Relaxed surfaces of Rh3Fe4Ir9 (P4/mmm)

Miller indices refer to the conventional cell with roughly a = 2.7 Å, c = 29.8 Å. A slab's termination, or an adsorbate's site, needn't be the most stable one. Unless it was free, the lattice is the bulk crystal's, which may come from another functional.

A (001) slab (8 Fe, 18 Ir and 6 Rh atoms), relaxed in r2SCAN with the first 20 atoms held:
32
Lattice="3.8691 0 0 0 3.8691 0 0 0 41.7886" pbc="T T F"
Rh 0 0 12.342
Rh 1.935 1.935 12.342
Fe 1.935 0 14.063
Fe 0 1.935 14.063
Ir 0 0 15.828
Ir 1.935 1.935 15.828
Ir 1.935 0 17.745
Ir 0 1.935 17.745
Ir 0 0 19.65
Ir 1.935 1.935 19.65
Ir 1.935 0 21.568
Ir 0 1.935 21.568
Ir 0 0 23.48
Ir 1.935 1.935 23.48
Ir 1.935 0 25.393
Ir 0 1.935 25.393
Ir 0 0 27.31
Ir 1.935 1.935 27.31
Ir 1.935 0 29.216
Ir 0 1.935 29.216
Fe 1.935 0 7.24
Fe 0 1.935 7.24
Rh 0 0 8.841
Rh 1.935 1.935 8.841
Fe 1.935 0 10.634
Fe 0 1.935 10.634
Ir 0 0 31.112
Ir 1.935 1.935 31.112
Fe 1.935 0 32.943
Fe 0 1.935 32.943
Rh 0 0 34.578
Rh 1.935 1.935 34.578

A (001) slab (8 Fe, 18 Ir and 6 Rh atoms), relaxed in r2SCAN with the first 20 atoms held:
32
Lattice="3.8691 0 0 0 3.8691 0 0 0 41.796" pbc="T T F"
Fe 1.935 0 12.341
Fe 0 1.935 12.341
Ir 0 0 14.107
Ir 1.935 1.935 14.107
Ir 1.935 0 16.024
Ir 0 1.935 16.024
Ir 0 0 17.929
Ir 1.935 1.935 17.929
Ir 1.935 0 19.847
Ir 0 1.935 19.847
Ir 0 0 21.759
Ir 1.935 1.935 21.759
Ir 1.935 0 23.671
Ir 0 1.935 23.671
Ir 0 0 25.589
Ir 1.935 1.935 25.589
Ir 1.935 0 27.494
Ir 0 1.935 27.494
Ir 0 0 29.411
Ir 1.935 1.935 29.411
Rh 0 0 7.206
Rh 1.935 1.935 7.206
Fe 1.935 0 8.848
Fe 0 1.935 8.848
Rh 0 0 10.626
Rh 1.935 1.935 10.626
Fe 1.935 0 31.152
Fe 0 1.935 31.152
Rh 0 0 32.945
Rh 1.935 1.935 32.945
Fe 1.935 0 34.56
Fe 0 1.935 34.56

A (111) slab (24 Fe, 54 Ir and 18 Rh atoms, net moment 0.6 μB), relaxed in r2SCAN with the first 36 atoms held:
96
Lattice="3.8691 0 0 -1.9345 29.2417 0 0 0 25.8074" pbc="T T F"
Fe 1.935 23.698 10.802
Rh 0 25.415 10.916
Fe 1.935 27.14 11.031
Rh 0 28.858 11.145
Fe 0 1.334 11.258
Rh 1.935 3.059 11.373
Fe 0 4.776 11.487
Ir 1.935 6.538 11.603
Ir 0 8.45 11.73
Ir 1.935 10.351 11.856
Ir 0 12.265 11.983
Ir 1.935 14.173 12.11
Ir 0 16.081 12.236
Ir 1.935 17.995 12.363
Ir 0 19.895 12.489
Ir 1.935 21.808 12.616
Fe 0 23.57 12.733
Rh 1.935 25.287 12.847
Fe 0 27.012 12.961
Rh 1.935 28.73 13.075
Fe 1.935 1.206 13.189
Rh 0 2.931 13.303
Fe 1.935 4.648 13.417
Ir 0 6.41 13.534
Ir 1.935 8.322 13.661
Ir 0 10.223 13.787
Ir 1.935 12.137 13.913
Ir 0 14.045 14.04
Ir 1.935 15.953 14.166
Ir 0 17.867 14.293
Ir 1.935 19.767 14.419
Ir 0 21.68 14.546
Fe 1.935 23.442 14.663
Rh 0 25.159 14.777
Fe 1.935 26.884 14.891
Rh 0 28.602 15.005
Fe 1.935 27.532 7.232
Rh 0 29.152 7.269
Fe 0 1.652 7.365
Rh 1.935 3.326 7.47
Fe 0 5.11 7.559
Ir 1.935 6.769 7.843
Ir 0 8.692 7.981
Ir 1.935 10.609 8.119
Ir 0 12.513 8.246
Ir 1.935 14.421 8.37
Ir 0 16.33 8.499
Ir 1.935 18.236 8.625
Ir 0 20.155 8.741
Fe 0 23.78 8.809
Ir 1.935 22.082 8.86
Rh 1.935 25.561 8.919
Fe 0 27.227 9.072
Rh 1.935 28.995 9.195
Fe 1.935 1.482 9.314
Rh 0 3.184 9.392
Fe 1.935 4.891 9.535
Ir 0 6.645 9.663
Ir 1.935 8.579 9.79
Ir 0 10.477 9.929
Ir 1.935 12.393 10.057
Ir 0 14.301 10.183
Ir 1.935 16.209 10.308
Ir 0 18.125 10.435
Ir 1.935 20.026 10.551
Ir 0 21.959 10.679
Fe 0 1.074 15.152
Rh 1.935 2.786 15.284
Fe 0 4.496 15.373
Ir 1.935 6.257 15.47
Ir 0 8.191 15.6
Ir 1.935 10.092 15.713
Ir 0 12.008 15.841
Ir 1.935 13.915 15.967
Ir 0 15.821 16.094
Ir 1.935 17.735 16.219
Ir 0 19.631 16.354
Ir 1.935 21.547 16.462
Fe 0 23.325 16.588
Rh 1.935 25.087 16.751
Fe 0 26.735 16.92
Rh 1.935 28.473 16.962
Fe 1.935 0.939 17.073
Rh 0 2.663 17.197
Fe 1.935 4.445 17.347
Ir 0 6.14 17.292
Ir 1.935 8.065 17.408
Ir 0 9.981 17.524
Ir 1.935 11.886 17.651
Ir 0 13.794 17.78
Ir 1.935 15.703 17.904
Ir 0 17.607 18.03
Ir 1.935 19.522 18.167
Ir 0 21.442 18.297
Fe 1.935 23.113 18.501
Rh 0 24.753 18.605

A (113) slab (24 Fe, 54 Ir and 18 Rh atoms, net moment 0.5 μB), relaxed in r2SCAN with the first 38 atoms held:
96
Lattice="3.8691 0 0 -1.9345 29.7492 0 0 0 25.5089" pbc="T T F"
Ir 1.935 20.681 10.62
Rh 1.935 1.497 10.749
Ir 1.935 10.924 10.652
Ir 0 12.799 11.025
Fe 0 22.413 10.965
Fe 0 3.185 11.085
Rh 1.935 24.101 11.3
Ir 1.935 4.917 11.43
Ir 1.935 14.674 11.398
Fe 0 25.796 11.638
Ir 0 6.797 11.803
Ir 0 16.555 11.772
Rh 1.935 27.485 11.974
Ir 1.935 18.424 12.144
Ir 1.935 8.665 12.175
Fe 0 29.173 12.309
Ir 0 10.546 12.549
Ir 0 20.304 12.518
Rh 0 1.12 12.647
Ir 1.935 12.422 12.922
Fe 1.935 22.035 12.862
Fe 1.935 2.808 12.982
Rh 0 23.723 13.198
Ir 0 4.539 13.327
Ir 0 14.297 13.295
Fe 1.935 25.419 13.535
Ir 1.935 6.419 13.701
Ir 1.935 16.178 13.669
Rh 0 27.107 13.871
Ir 0 18.046 14.041
Ir 0 8.288 14.072
Fe 1.935 28.796 14.207
Ir 1.935 10.169 14.447
Ir 1.935 19.926 14.415
Rh 1.935 0.743 14.544
Ir 0 12.044 14.82
Fe 0 21.658 14.759
Fe 0 2.43 14.88
Fe 0 4.134 7.299
Fe 0 23.17 7.308
Ir 0 13.581 7.438
Rh 1.935 24.855 7.515
Ir 1.935 5.665 7.741
Ir 1.935 15.388 7.763
Fe 0 26.58 7.819
Ir 0 7.525 8.126
Ir 0 17.241 8.102
Rh 1.935 28.256 8.136
Ir 1.935 19.171 8.443
Fe 1.935 0.221 8.479
Ir 1.935 9.401 8.5
Rh 0 1.89 8.781
Ir 0 11.296 8.812
Ir 0 21.074 8.757
Fe 1.935 22.726 9.021
Fe 1.935 3.532 9.114
Ir 1.935 13.116 9.094
Rh 0 24.5 9.391
Ir 0 5.26 9.543
Ir 0 15.055 9.556
Fe 1.935 26.186 9.727
Ir 1.935 7.187 9.919
Ir 1.935 16.963 9.9
Rh 0 27.878 10.027
Ir 0 18.801 10.208
Ir 0 9.049 10.263
Fe 1.935 29.556 10.39
Rh 1.935 23.339 15.14
Ir 1.935 4.151 15.243
Ir 1.935 13.919 15.214
Ir 0 15.773 15.541
Fe 0 25.015 15.46
Ir 0 6.012 15.583
Rh 1.935 26.691 15.793
Ir 1.935 7.899 15.917
Ir 1.935 17.666 15.897
Fe 0 28.416 16.096
Ir 0 19.608 16.336
Ir 0 9.846 16.366
Rh 0 0.401 16.494
Ir 1.935 11.672 16.667
Fe 1.935 21.251 16.776
Fe 1.935 2.074 16.918
Ir 0 3.779 17.025
Ir 0 13.556 16.974
Rh 0 22.973 17.038
Ir 1.935 15.463 17.33
Ir 1.935 5.712 17.377
Fe 1.935 24.63 17.366
Ir 0 7.584 17.711
Ir 0 17.315 17.691
Rh 0 26.331 17.701
Fe 1.935 28.024 17.944
Ir 1.935 9.392 18.03
Ir 1.935 19.059 18.075
Rh 0 29.564 18.301
